Relaxed surfaces of Al5O3N3 (Pmm2)

Miller indices refer to the conventional cell with roughly a = 3.1 Å, b = 9.4 Å, c = 4.4 Å. A slab's termination, or an adsorbate's site, needn't be the most stable one. Unless it was free, the lattice is the bulk crystal's, which may come from another functional.

A (100) slab (20 Al, 12 N and 12 O atoms), relaxed in r2SCAN with the first 22 atoms held:
44
Lattice="4.3688 0 0 0 9.2857 0 0 0 24.625" pbc="T T F"
N 3.263 0 10.019
Al 2.165 1.535 10.019
O 3.366 2.855 10.019
O 3.366 6.431 10.019
Al 2.165 7.75 10.019
Al 4.367 0 11.548
N 1.092 1.575 11.548
Al 4.324 3.114 11.548
O 0.675 4.643 11.548
Al 4.324 6.171 11.548
N 1.092 7.711 11.548
N 3.263 0 13.077
Al 2.165 1.535 13.077
O 3.366 2.855 13.077
O 3.366 6.431 13.077
Al 2.165 7.75 13.077
Al 4.367 0 14.606
N 1.092 1.575 14.606
Al 4.324 3.114 14.606
O 0.675 4.643 14.606
Al 4.324 6.171 14.606
N 1.092 7.711 14.606
N 3.171 0 6.964
O 3.285 2.939 7.091
O 3.285 6.347 7.091
Al 2.339 1.565 7.153
Al 2.339 7.721 7.153
Al 4.364 0 8.399
Al 4.331 3.164 8.437
Al 4.331 6.122 8.437
N 1.063 1.569 8.492
N 1.063 7.716 8.492
O 0.76 4.643 8.62
O 3.328 2.918 16.14
O 3.328 6.368 16.14
N 3.256 0 16.212
Al 2.158 1.541 16.163
Al 2.158 7.745 16.163
Al 0.214 0 17.521
Al 0.063 3.087 17.517
Al 0.063 6.199 17.517
N 1.053 1.606 17.674
N 1.053 7.68 17.674
O 0.184 4.643 18.169

A (110) slab (40 Al, 24 N and 24 O atoms), relaxed in r2SCAN:
88
Lattice="8.7376 0 0 0 9.7765 0 0 0 25.5401" pbc="T T F"
Al 7.964 0.85 7.188
O 3.192 6.559 7.52
N 0.749 1.645 7.577
N 6.542 2.051 7.599
O 7.624 6.642 7.559
Al 4.992 2.952 8.102
O 5.109 4.6 8.127
Al 6.619 7.831 8.14
Al 2.325 7.876 8.076
Al 8.406 2.986 8.309
O 0.459 4.45 8.386
N 3.178 9.387 8.42
N 7.517 9.374 8.451
Al 2.151 1.103 8.69
Al 4.247 5.933 8.724
Al 8.625 5.972 8.809
O 3.617 2.243 9.073
Al 6.604 1.071 9.218
N 1.044 7.41 9.33
N 5.38 7.387 9.368
O 7.707 2.309 9.847
Al 4.29 8.902 9.816
Al 0.056 8.931 9.851
O 3.344 5.668 10.313
N 1.161 0.631 10.375
O 7.727 5.673 10.429
N 5.406 0.555 10.464
Al 4.263 2.018 10.826
Al 2.148 6.912 10.788
Al 6.526 6.936 10.826
Al 0.105 2.009 11.135
O 5.017 3.509 11.107
N 3.258 8.339 11.333
N 7.638 8.411 11.286
O 0.819 3.503 11.51
Al 4.335 4.971 11.634
Al 2.181 0.019 11.807
Al 8.693 4.939 11.781
Al 6.535 0.047 11.891
O 3.346 1.308 12.228
N 1.078 6.407 12.232
N 5.474 6.378 12.249
O 7.772 1.249 12.394
Al 4.359 7.841 12.779
Al 8.728 7.884 12.761
O 3.403 4.7 13.146
O 7.715 4.641 13.312
N 1.105 9.347 13.291
N 5.447 9.319 13.309
Al 2.166 5.902 13.649
Al 6.55 5.93 13.734
Al 4.324 1.01 13.759
Al 8.704 0.978 13.906
O 5.188 2.447 14.031
N 7.627 7.386 14.207
N 3.269 7.315 14.254
O 0.648 2.44 14.433
Al 4.474 3.94 14.405
Al 8.632 3.931 14.714
Al 2.158 8.79 14.714
Al 6.517 8.813 14.752
O 3.358 0.276 15.111
N 1.037 5.394 15.076
O 7.713 0.281 15.227
N 5.529 5.318 15.165
O 3.338 3.64 15.693
Al 4.425 6.795 15.69
Al 8.659 6.824 15.724
N 1.011 8.339 16.172
N 5.413 8.316 16.21
Al 2.235 4.878 16.322
O 7.986 3.706 16.468
Al 4.256 9.753 16.731
Al 8.616 0.016 16.816
Al 6.52 4.846 16.85
N 7.546 6.338 17.12
N 3.148 6.351 17.089
O 4.828 1.499 17.154
Al 4.037 2.963 17.231
O 0.74 1.349 17.413
Al 0.623 2.997 17.438
Al 2.25 7.895 17.4
Al 6.694 7.85 17.464
N 2.174 3.898 17.941
N 5.118 4.304 17.963
O 3.256 9.084 17.981
O 7.561 9.167 18.02
Al 3.595 5.099 18.352

A (021) slab (40 Al, 24 N and 24 O atoms), relaxed in r2SCAN with the first 30 atoms held:
88
Lattice="6.1171 0 0 0 12.7503 0 0 0 26.6762" pbc="T T F"
N 0 12.352 11.521
N 3.059 12.352 11.521
Al 0 10.452 11.749
Al 3.059 10.452 11.749
N 1.529 2.236 12.023
N 4.588 2.236 12.023
Al 1.529 0.365 12.275
Al 4.588 0.365 12.275
N 0 4.889 12.545
N 3.059 4.889 12.545
Al 0 2.993 12.827
Al 3.059 2.993 12.827
O 1.529 7.38 13.323
O 4.588 7.38 13.323
O 0 9.832 13.32
O 3.059 9.832 13.32
Al 1.529 5.596 13.353
Al 4.588 5.596 13.353
Al 0 8.225 13.844
Al 3.059 8.225 13.844
O 1.529 0.228 14.055
O 4.588 0.228 14.055
N 0 2.595 14.703
N 3.059 2.595 14.703
Al 0 0.695 14.93
Al 3.059 0.695 14.93
N 1.529 5.23 15.205
N 4.588 5.23 15.205
Al 1.529 3.359 15.457
Al 4.588 3.359 15.457
O 4.588 2.103 6.829
O 1.529 2.221 6.829
Al 0.006 2.028 7.525
Al 3.052 2.028 7.525
O 4.588 6.741 7.692
O 1.529 6.857 7.708
Al 3.096 7.364 8.198
Al 6.08 7.364 8.198
Al 1.529 10.292 8.406
N 0.108 9.179 8.662
N 2.95 9.179 8.662
N 1.529 12.051 8.793
N 4.588 11.866 8.975
Al 4.588 9.979 9.117
N 3.069 1.881 9.372
N 6.107 1.881 9.372
Al 0.003 12.65 9.592
Al 3.056 12.65 9.592
Al 1.529 8.246 9.999
O 1.529 4.383 10.122
O 4.588 4.457 10.125
O 0.193 6.935 10.126
O 2.865 6.935 10.126
Al 1.529 2.569 10.166
Al 4.588 2.604 10.169
Al 0.026 5.282 10.642
Al 3.033 5.282 10.642
O 4.588 9.941 10.955
O 1.529 9.713 11.068
N 0 7.902 15.73
N 3.059 7.902 15.73
Al 3.06 5.992 15.928
Al 6.116 5.992 15.928
O 3.061 0.027 16.497
O 6.115 0.027 16.497
Al 1.529 8.514 16.545
Al 4.588 8.542 16.526
O 1.529 10.284 16.644
O 4.588 10.31 16.603
Al 0.022 11.21 17.091
Al 3.037 11.21 17.091
O 4.588 3.246 17.273
O 1.529 3.252 17.272
N 3.06 5.782 17.704
N 6.116 5.782 17.704
Al 0 3.962 18.269
Al 3.058 3.962 18.269
Al 1.529 6.122 18.587
Al 4.588 6.125 18.594
N 1.529 8.1 18.621
N 4.588 8.091 18.663
Al 0.009 9.036 19.008
Al 3.05 9.036 19.008
N 3.066 10.828 18.964
N 6.11 10.828 18.964
O 1.529 4.493 19.395
O 4.588 4.488 19.394
Al 4.588 11.469 19.545

A (132) slab (35 Al, 21 N and 21 O atoms), relaxed in r2SCAN with the first 33 atoms held:
77
Lattice="7.517 0 0 -0.0501 10.7081 0 0 0 23.6462" pbc="T T F"
O 0.342 6.408 10.043
N 0.602 0.891 10.328
Al 2.488 0.886 10.336
Al 7.481 2.667 10.318
O 3.151 4.21 10.281
Al 4.952 4.489 10.316
Al 7.441 8.026 10.297
N 3.074 9.785 10.324
Al 4.941 9.827 10.33
N 5.613 2.694 10.351
O 5.64 8.196 10.52
O 5.37 5.523 11.584
O 0.662 3.325 11.823
Al 4.952 7.14 11.838
N 5.63 0.006 11.869
Al 7.516 0.001 11.878
N 3.124 1.808 11.892
Al 4.992 1.782 11.859
Al 2.463 3.604 11.857
N 0.585 8.9 11.865
Al 2.453 8.942 11.871
O 3.151 7.311 12.062
O 2.881 4.638 13.126
N 0.635 0.923 13.434
Al 2.503 0.897 13.401
O 5.69 2.44 13.364
Al 7.491 2.719 13.399
Al 2.463 6.255 13.38
N 5.613 8.015 13.407
Al -0.036 8.057 13.413
N 3.091 9.828 13.411
Al 4.977 9.823 13.419
O 0.662 6.425 13.603
O 5.824 8.728 6.373
O 0.558 5.911 7.227
N 0.651 0.973 7.279
N 5.632 2.702 7.256
N 3.117 4.538 7.324
Al 4.906 9.68 7.297
Al 2.386 0.854 7.446
Al 7.401 2.58 7.439
Al 4.86 4.306 7.392
Al 2.237 6.102 7.388
O 3.109 10.007 7.409
O 2.943 7.419 8.191
Al 5.011 1.784 8.749
Al 2.451 3.588 8.737
Al 7.408 5.402 8.73
Al 2.392 8.919 8.727
Al 7.421 10.699 8.688
N 3.137 1.809 8.794
N 0.591 3.601 8.837
O 5.616 5.142 8.754
N 5.55 10.681 8.783
O 0.622 9.082 8.979
O 0.365 3.736 14.691
O 3.207 1.603 14.907
Al 5.015 1.805 14.923
N 3.147 7.124 14.946
Al 0.025 0.052 15.005
N 5.668 0.055 14.996
Al 0.04 5.365 14.987
Al 5.011 7.193 15.014
Al 2.484 8.919 14.993
N 0.609 8.962 14.97
O 5.749 5.55 15.177
Al 2.429 0.734 16.261
O 5.24 2.83 16.267
Al 4.9 4.462 16.255
Al 7.434 7.875 16.315
Al 4.905 9.691 16.333
O 0.759 0.841 16.368
Al 2.461 6.193 16.391
N 0.698 6.27 16.482
N 5.68 8.109 16.486
N 3.141 9.853 16.491
O 3.598 5.145 17.07

A (111) slab (25 Al, 15 N and 15 O atoms), relaxed in r2SCAN with the first 19 atoms held:
55
Lattice="5.333 0 0 1.7541 9.6178 0 0 0 25.5902" pbc="T T F"
N 0.895 1.357 10.805
O 3.635 2.58 11.188
O 5.886 4.382 11.373
Al 5.297 5.965 11.373
Al 2.65 7.486 11.798
O 3.635 6.032 12.12
Al 5.332 8.965 12.208
N 6.228 7.281 12.403
Al 0.896 0.833 12.598
N 3.55 8.804 12.806
Al 3.543 2.361 12.996
N 4.474 0.705 13.224
O 1.881 1.927 13.607
O 4.132 3.729 13.792
Al 3.543 5.312 13.792
Al 6.229 6.833 14.217
O 1.881 5.379 14.539
Al 3.578 8.313 14.627
N 4.474 6.629 14.822
Al 6.128 8.782 7.174
O 1.539 7.296 7.264
Al 1.764 0.716 7.522
N 4.41 8.822 7.563
Al 4.425 2.217 7.726
N 5.315 0.58 7.934
N 2.66 2.117 8.404
Al 1.695 3.666 8.492
O 5.347 3.279 8.846
O 2.407 5.121 8.781
Al 1.701 6.679 8.865
Al 4.386 8.118 9.297
O 5.375 6.663 9.678
Al 1.755 9.603 9.822
N 2.647 7.943 9.953
Al 2.669 1.444 10.227
N 5.308 9.442 10.357
Al 5.275 2.989 10.667
Al 4.469 0.193 15.069
N 1.791 8.191 15.189
Al 1.801 1.681 15.439
N 2.7 0.081 15.691
O 5.352 1.666 15.697
O 2.675 3.053 16.238
Al 1.767 4.663 16.245
O 5.325 4.497 16.511
Al 4.506 2.929 16.746
Al 4.38 6.072 16.653
N 2.636 5.948 17.136
Al 1.763 7.592 17.124
N 5.275 7.455 17.391
Al 4.327 9.041 17.629
N 2.536 9.037 17.949
O 5.079 2.382 18.254
Al 5.04 0.713 18.573
O 3.426 0.288 18.831

A (100) slab (40 Al, 24 N and 24 O atoms), relaxed in r2SCAN:
88
Lattice="8.7376 0 0 0 9.2857 0 0 0 26.1542" pbc="T T F"
N 7.524 0 6.925
Al 6.763 1.569 7.149
Al 6.763 7.717 7.149
O 7.566 3.019 7.209
O 7.566 6.267 7.209
O 4.399 4.643 7.952
Al 0.195 0 8.235
N 5.329 1.607 8.394
Al 0.087 3.126 8.407
Al 0.087 6.16 8.407
N 5.329 7.679 8.394
N 1.122 1.581 8.478
N 1.122 7.704 8.478
O 0.86 4.643 8.56
Al 4.449 0 8.697
Al 4.278 3.122 8.653
Al 4.278 6.164 8.653
N 7.6 0 9.95
Al 2.108 1.524 9.969
Al 6.605 1.563 10.032
O 7.746 2.904 10.044
O 7.746 6.382 10.044
Al 6.605 7.723 10.032
Al 2.108 7.762 9.969
N 3.266 0 10.053
O 3.343 2.846 10.096
O 3.343 6.44 10.096
O 5.022 4.643 11.296
Al 8.734 0 11.483
N 5.473 1.584 11.533
Al 8.724 3.121 11.527
Al 8.724 6.165 11.527
N 5.473 7.702 11.533
Al 4.379 0 11.59
N 1.099 1.567 11.559
Al 4.331 3.11 11.595
Al 4.331 6.175 11.595
N 1.099 7.719 11.559
O 0.717 4.643 11.705
N 7.644 0 13.049
N 3.275 0 13.105
Al 2.178 1.533 13.075
Al 6.546 1.533 13.08
O 3.375 2.866 13.09
O 7.744 2.866 13.064
O 3.375 6.42 13.09
O 7.744 6.42 13.064
Al 2.178 7.753 13.075
Al 6.546 7.753 13.08
O 5.085 4.643 14.45
Al 0.01 0 14.564
N 1.104 1.584 14.622
N 5.468 1.567 14.595
Al 4.355 3.121 14.627
Al 8.7 3.11 14.559
Al 4.355 6.165 14.627
Al 8.7 6.175 14.559
N 1.104 7.702 14.622
N 5.468 7.719 14.595
Al 4.365 0 14.672
O 0.653 4.643 14.858
N 7.635 0 16.101
Al 2.237 1.563 16.122
O 7.712 2.846 16.058
O 3.377 2.904 16.111
O 3.377 6.382 16.111
O 7.712 6.44 16.058
Al 2.237 7.723 16.122
N 3.232 0 16.205
Al 6.477 1.524 16.185
Al 6.477 7.762 16.185
Al 0.08 0 17.457
Al 8.647 3.122 17.501
Al 8.647 6.164 17.501
O 5.229 4.643 17.594
N 5.491 1.581 17.676
Al 4.455 3.126 17.748
Al 4.455 6.16 17.748
N 5.491 7.704 17.676
N 0.96 1.607 17.76
N 0.96 7.679 17.76
Al 4.563 0 17.919
O 0.031 4.643 18.202
O 3.197 3.019 18.945
O 3.197 6.267 18.945
Al 2.394 1.569 19.005
Al 2.394 7.717 19.005
N 3.155 0 19.23
